Relaxed point defects in LiAl3SiB2O10 (Pc)

Each is one defect in a periodic cell, named by the atoms that it adds and removes. Nearby atoms may have rearranged, and its site needn't be the most stable one. Unless it was free, the lattice is the bulk crystal's, which may come from another functional.

One interstitial H atom (Al12B8HLi4O40Si4, net moment 1 μB), relaxed in r2SCAN with the lattice free:
69
Lattice="7.1085 4.277 0.0046 -7.1211 4.2979 -0.0203 18.2033 -0.0428 8.8755" pbc="T T T"
O -0.815 4.205 0.118
O 6.303 4.189 0.112
O 3.036 1.941 0.574
O 3.03 6.23 0.574
Al -2.403 5.424 0.668
Al 4.707 5.414 0.677
B 1.744 1.385 0.932
O 1.635 4.232 0.866
O 8.749 4.223 0.881
B 1.738 5.672 0.922
Si 0.127 3.223 1.279
Si 7.242 3.214 1.287
O 5.815 2.285 1.625
O 5.812 6.565 1.626
O 1.208 6.297 2.149
O 4.291 0.196 2.238
O 1.221 2.011 2.167
Li 2.769 3.23 2.202
Li 9.88 3.222 2.227
O 4.287 4.487 2.232
O -0.163 4.106 2.702
O 6.953 4.094 2.718
Al 5.368 3.199 3.133
Al 5.372 7.479 3.135
O 3.817 2.21 3.527
B 3.755 5.075 3.464
B 10.879 5.07 3.475
O 10.93 2.194 3.554
Al 7.942 0.996 3.719
Al 7.949 5.28 3.728
O 2.471 4.461 3.791
O 9.606 4.475 3.837
O 6.296 2.115 4.375
O 6.356 6.409 4.367
O 11.838 4.333 4.545
O 4.699 4.36 4.546
O 8.498 2.418 4.863
O 8.58 6.605 4.994
Al 10.249 3.112 5.104
Al 10.259 7.393 5.098
B 7.236 2.9 5.327
O 7.146 4.341 5.295
O 14.304 4.321 5.306
B 14.415 2.877 5.373
H 9.747 1.274 5.627
Si 12.812 1.04 5.731
Si 12.775 5.314 5.71
O 11.459 2.029 6.106
O 11.349 6.233 6.055
O 13.92 2.252 6.619
Li 8.32 5.307 6.639
O 13.883 6.537 6.589
O 9.82 4.029 6.66
O 16.977 3.976 6.712
Li 15.368 5.265 6.722
O 12.515 4.441 7.15
O 19.626 4.426 7.162
Al 10.923 5.324 7.57
Al 18.048 5.324 7.581
B 16.44 3.419 7.944
B 16.421 7.718 7.909
O 16.482 2.005 8
O 16.478 6.301 7.974
Al 13.495 3.242 8.17
Al 20.608 3.234 8.178
O 15.157 4.041 8.288
O 22.267 4.03 8.294
O 19.015 2.113 8.818
O 19.013 6.402 8.808
